Relaxed surfaces of ScMo (P4/nmm)

Miller indices refer to the conventional cell with roughly a = 3.2 Å, c = 7.5 Å. A slab's termination, or an adsorbate's site, needn't be the most stable one. Unless it was free, the lattice is the bulk crystal's, which may come from another functional.

A (110) slab with Sc8 beyond the crystal's formula (8 Mo and 16 Sc atoms), relaxed in r2SCAN:
24
Lattice="4.5515 0 0 0 7.5483 0 0 0 26.2788" pbc="T T F"
Sc 2.276 2.907 7.189
Sc 0 4.641 7.189
Sc 0 1.084 7.616
Sc 2.276 6.464 7.616
Mo 0 3.097 9.722
Mo 2.276 4.451 9.722
Sc 2.276 1.304 9.791
Sc 0 6.244 9.791
Sc 0 1.308 12.004
Mo 2.276 3.084 12.007
Mo 0 4.464 12.007
Sc 2.276 6.24 12.004
Sc 2.276 1.308 14.275
Mo 0 3.084 14.272
Mo 2.276 4.464 14.272
Sc 0 6.24 14.275
Sc 0 1.304 16.488
Sc 2.276 6.244 16.488
Mo 2.276 3.097 16.557
Mo 0 4.451 16.557
Sc 2.276 1.084 18.663
Sc 0 6.464 18.663
Sc 0 2.907 19.09
Sc 2.276 4.641 19.09

A (110) slab with Sc12 beyond the crystal's formula (14 Mo and 26 Sc atoms), relaxed in r2SCAN:
40
Lattice="7.5483 0 0 0 9.1031 0 0 0 24.0031" pbc="T T F"
Sc 3.044 2.611 7.042
Sc 3.048 6.495 7.035
Sc 4.468 0.003 7.324
Sc 1.15 0.001 7.395
Sc 6.283 2.433 7.449
Sc 6.28 6.672 7.47
Mo 4.599 4.546 7.754
Sc 0.925 4.553 7.789
Sc 6.247 0.005 9.726
Sc 1.249 2.212 9.693
Mo 4.418 2.22 9.742
Mo 3.031 4.553 9.717
Sc 1.258 6.896 9.68
Mo 4.411 6.88 9.744
Mo 3.052 9.101 9.713
Sc 6.236 4.541 9.877
Sc 1.303 4.567 11.94
Mo 3.102 2.268 11.957
Mo 4.447 4.559 12.046
Mo 3.078 6.833 11.984
Sc 6.242 6.843 12.018
Sc 1.307 9.088 11.985
Mo 4.47 9.097 12.019
Sc 6.245 2.26 12.063
Sc 1.312 2.286 14.126
Mo 4.517 2.275 14.286
Mo 3.13 4.608 14.261
Sc 6.3 4.616 14.31
Sc 1.302 6.822 14.277
Mo 4.496 6.829 14.29
Sc 6.291 9.034 14.323
Mo 3.137 9.051 14.259
Mo 2.949 2.281 16.249
Sc 6.624 2.274 16.214
Sc 1.268 0.156 16.533
Sc 1.265 4.394 16.554
Sc 6.398 6.826 16.608
Sc 3.08 6.824 16.679
Sc 4.5 0.333 16.968
Sc 4.504 4.217 16.961

A (110) slab with Sc4 beyond the crystal's formula (10 Mo and 14 Sc atoms), relaxed in r2SCAN:
24
Lattice="4.5515 0 0 0 7.5483 0 0 0 26.2788" pbc="T T F"
Sc 2.276 3.174 6.996
Sc 0 1.163 7.45
Sc 2.276 6.169 7.454
Mo 0 4.337 7.696
Sc 2.276 1.182 9.665
Mo 0 3.025 9.727
Sc 0 6.245 9.741
Mo 2.276 4.453 9.765
Sc 0 1.293 11.973
Mo 2.276 3.065 11.98
Mo 0 4.457 12.032
Sc 2.276 6.231 12.031
Sc 2.276 1.317 14.248
Mo 0 3.092 14.247
Mo 2.276 4.483 14.299
Sc 0 6.256 14.306
Sc 0 1.303 16.538
Mo 2.276 3.095 16.513
Mo 0 4.524 16.552
Sc 2.276 6.366 16.614
Mo 0 3.211 18.582
Sc 2.276 1.379 18.825
Sc 0 6.385 18.829
Sc 2.276 4.374 19.282

A (110) slab with Sc4 beyond the crystal's formula (18 Mo and 22 Sc atoms), relaxed in r2SCAN:
40
Lattice="7.5483 0 0 0 9.1031 0 0 0 24.0031" pbc="T T F"
Sc 3.126 6.825 7.152
Sc 1.263 0.21 7.39
Sc 6.144 2.272 7.373
Sc 1.259 4.341 7.401
Sc 6.192 6.832 7.398
Mo 4.405 0.132 7.625
Mo 3.095 2.279 7.634
Mo 4.414 4.422 7.631
Sc 1.217 6.834 9.61
Mo 3.05 4.574 9.711
Sc 6.262 4.553 9.71
Mo 4.473 6.835 9.731
Mo 3.045 9.08 9.707
Sc 6.254 9.101 9.707
Sc 1.233 2.267 9.751
Mo 4.452 2.271 9.793
Sc 6.242 2.248 12.031
Mo 3.075 2.271 12.004
Sc 1.306 4.579 11.972
Mo 4.474 4.557 11.999
Mo 3.081 6.832 11.955
Sc 6.241 6.855 12.004
Sc 1.307 9.076 11.999
Mo 4.467 9.099 12.048
Mo 3.096 4.557 14.21
Sc 1.286 2.274 14.293
Mo 4.499 2.253 14.292
Sc 6.315 4.56 14.252
Sc 1.295 6.829 14.296
Mo 4.503 6.851 14.297
Mo 3.075 9.095 14.272
Sc 6.331 9.096 14.393
Mo 3.135 2.405 16.372
Mo 4.453 4.549 16.369
Mo 3.143 6.695 16.378
Sc 6.289 2.486 16.602
Sc 1.405 4.555 16.63
Sc 6.285 6.618 16.613
Sc 1.356 9.099 16.605
Sc 4.422 0.003 16.851

A (110) slab (12 Mo and 12 Sc atoms), relaxed in r2SCAN:
24
Lattice="4.5515 0 0 0 7.5483 0 0 0 26.2788" pbc="T T F"
Sc 0 1.387 7.362
Sc 2.276 6.161 7.362
Mo 2.276 3.154 7.605
Mo 0 4.394 7.605
Sc 2.276 1.245 9.679
Mo 0 3.051 9.733
Mo 2.276 4.497 9.733
Sc 0 6.303 9.679
Sc 0 1.313 12.01
Mo 2.276 3.083 11.999
Mo 0 4.465 11.999
Sc 2.276 6.236 12.01
Sc 2.276 1.313 14.269
Mo 0 3.083 14.28
Mo 2.276 4.465 14.28
Sc 0 6.236 14.269
Mo 2.276 3.051 16.546
Mo 0 4.497 16.546
Sc 0 1.245 16.6
Sc 2.276 6.303 16.6
Mo 0 3.154 18.674
Mo 2.276 4.394 18.674
Sc 2.276 1.387 18.917
Sc 0 6.161 18.917

A (110) slab with Sc2 beyond the crystal's formula (20 Mo and 22 Sc atoms), relaxed in r2SCAN:
42
Lattice="4.5515 0 0 0 15.0965 0 0 0 28.5546" pbc="T T F"
Sc 0 3.875 7.567
Sc 2.276 6.223 9.515
Sc 0 8.922 9.65
Sc 2.276 13.697 9.628
Sc 0 1.427 9.651
Mo 2.276 3.232 9.764
Mo 0 4.537 9.834
Mo 2.276 10.683 9.879
Mo 0 11.938 9.873
Sc 2.276 1.279 11.946
Sc 0 13.846 11.942
Mo 0 3.059 12.026
Mo 2.276 4.471 12.003
Sc 0 6.311 11.972
Sc 2.276 8.797 11.962
Mo 0 10.605 12.01
Mo 2.276 12.045 12.004
Sc 0 1.297 14.283
Mo 2.276 3.05 14.286
Mo 0 4.456 14.281
Sc 2.276 6.226 14.281
Sc 0 8.871 14.274
Mo 2.276 10.641 14.274
Mo 0 12.047 14.269
Sc 2.276 13.8 14.272
Mo 2.276 4.491 16.544
Mo 2.276 12.038 16.529
Sc 2.276 1.251 16.613
Mo 0 3.051 16.55
Sc 0 6.3 16.593
Sc 2.276 8.786 16.583
Mo 0 10.626 16.551
Sc 0 13.818 16.609
Mo 2.276 3.158 18.682
Mo 0 4.414 18.676
Mo 2.276 10.56 18.721
Mo 0 11.865 18.791
Sc 0 1.4 18.926
Sc 2.276 6.174 18.905
Sc 2.276 13.67 18.904
Sc 0 8.874 19.04
Sc 2.276 11.221 20.987

A (110) slab with Sc6 beyond the crystal's formula (16 Mo and 22 Sc atoms), relaxed in r2SCAN:
38
Lattice="4.5515 0 0 0 15.0965 0 0 0 26.2788" pbc="T T F"
Sc 2.276 13.965 7.525
Sc 0 1.574 7.637
Sc 0 11.528 7.565
Sc 2.276 8.913 9.513
Sc 0 6.068 9.599
Sc 0 13.804 9.625
Sc 2.276 1.282 9.744
Mo 2.276 11.946 9.666
Mo 2.276 4.317 9.818
Mo 0 10.57 9.815
Mo 0 3.075 9.923
Sc 2.276 6.294 11.931
Sc 0 8.767 11.92
Sc 2.276 13.753 11.936
Mo 2.276 3.101 12.043
Mo 0 4.534 12.037
Mo 2.276 10.574 11.982
Mo 0 11.98 11.977
Sc 0 1.276 12.07
Mo 0 10.563 14.242
Mo 2.276 11.995 14.236
Sc 0 13.821 14.209
Sc 2.276 1.343 14.343
Mo 0 3.116 14.301
Mo 2.276 4.522 14.297
Sc 2.276 8.803 14.348
Sc 0 6.329 14.359
Mo 0 12.021 16.356
Mo 0 4.526 16.464
Mo 2.276 10.78 16.461
Sc 2.276 13.814 16.535
Mo 2.276 3.15 16.613
Sc 0 1.293 16.654
Sc 0 9.028 16.68
Sc 2.276 6.183 16.766
Sc 0 13.523 18.642
Sc 0 3.569 18.714
Sc 2.276 1.132 18.754

A (110) slab with Sc2 beyond the crystal's formula (12 Mo and 14 Sc atoms), relaxed in r2SCAN:
26
Lattice="4.5515 0 0 0 7.5483 0 0 0 30.8304" pbc="T T F"
Sc 0 3.855 7.579
Sc 2.276 6.218 9.488
Sc 0 1.401 9.651
Mo 2.276 3.208 9.769
Mo 0 4.524 9.839
Sc 2.276 1.28 11.96
Mo 0 3.054 12.027
Mo 2.276 4.477 11.995
Sc 0 6.312 11.962
Sc 0 1.305 14.283
Mo 2.276 3.07 14.287
Mo 0 4.463 14.28
Sc 2.276 6.229 14.277
Mo 2.276 4.478 16.543
Sc 0 6.243 16.547
Sc 2.276 1.319 16.553
Mo 0 3.085 16.551
Mo 2.276 3.071 18.836
Mo 0 4.494 18.803
Sc 0 1.236 18.869
Sc 2.276 6.268 18.87
Mo 0 3.024 20.991
Mo 2.276 4.34 21.061
Sc 0 6.147 21.179
Sc 2.276 1.33 21.342
Sc 0 3.693 23.252

A (110) slab with Sc6 beyond the crystal's formula (10 Mo and 16 Sc atoms), relaxed in r2SCAN:
26
Lattice="4.5515 0 0 0 7.5483 0 0 0 30.8304" pbc="T T F"
Sc 2.276 5.348 7.638
Sc 0 3.152 9.254
Sc 2.276 1.056 9.665
Sc 0 6.224 9.756
Mo 2.276 4.435 9.892
Sc 0 1.26 11.943
Mo 2.276 3.045 11.959
Mo 0 4.43 12.027
Sc 2.276 6.26 12.069
Sc 2.276 1.293 14.265
Mo 0 3.065 14.253
Mo 2.276 4.459 14.298
Sc 0 6.231 14.3
Sc 0 1.318 16.531
Mo 2.276 3.089 16.533
Mo 0 4.483 16.577
Sc 2.276 6.255 16.566
Sc 2.276 1.289 18.762
Mo 0 3.119 18.803
Mo 2.276 4.504 18.871
Sc 0 6.288 18.887
Mo 2.276 3.114 20.939
Sc 0 1.324 21.074
Sc 2.276 6.492 21.165
Sc 0 4.396 21.576
Sc 2.276 2.2 23.192

A (110) slab with Sc2 beyond the crystal's formula (20 Mo and 22 Sc atoms), relaxed in r2SCAN:
42
Lattice="4.5515 0 0 0 15.0965 0 0 0 26.2788" pbc="T T F"
Sc 2.276 5.924 7.291
Sc 0 1.223 7.399
Mo 2.276 3.005 7.58
Mo 0 4.234 7.556
Sc 2.276 13.356 7.621
Sc 0 6.256 9.579
Sc 2.276 9.053 9.56
Sc 2.276 1.155 9.699
Mo 0 2.991 9.719
Mo 2.276 4.437 9.676
Mo 0 10.788 9.813
Sc 0 13.83 9.755
Mo 2.276 12.045 9.922
Mo 0 4.526 11.942
Sc 2.276 6.31 11.894
Sc 0 1.344 11.983
Mo 2.276 3.114 11.962
Sc 0 8.836 11.979
Mo 2.276 10.569 12.05
Mo 0 11.978 12.051
Sc 2.276 13.804 12.093
Sc 2.276 1.293 14.186
Mo 0 3.119 14.228
Mo 2.276 4.527 14.229
Sc 0 6.26 14.3
Mo 0 10.571 14.337
Mo 2.276 11.983 14.317
Sc 0 13.753 14.296
Sc 2.276 8.786 14.384
Mo 2.276 3.051 16.357
Sc 0 1.266 16.523
Mo 0 4.309 16.466
Mo 2.276 10.66 16.603
Mo 0 12.106 16.56
Sc 2.276 13.942 16.58
Sc 2.276 6.043 16.719
Sc 0 8.84 16.7
Sc 2.276 1.741 18.658
Mo 0 10.863 18.723
Mo 2.276 12.091 18.699
Sc 0 13.874 18.88
Sc 2.276 9.173 18.988
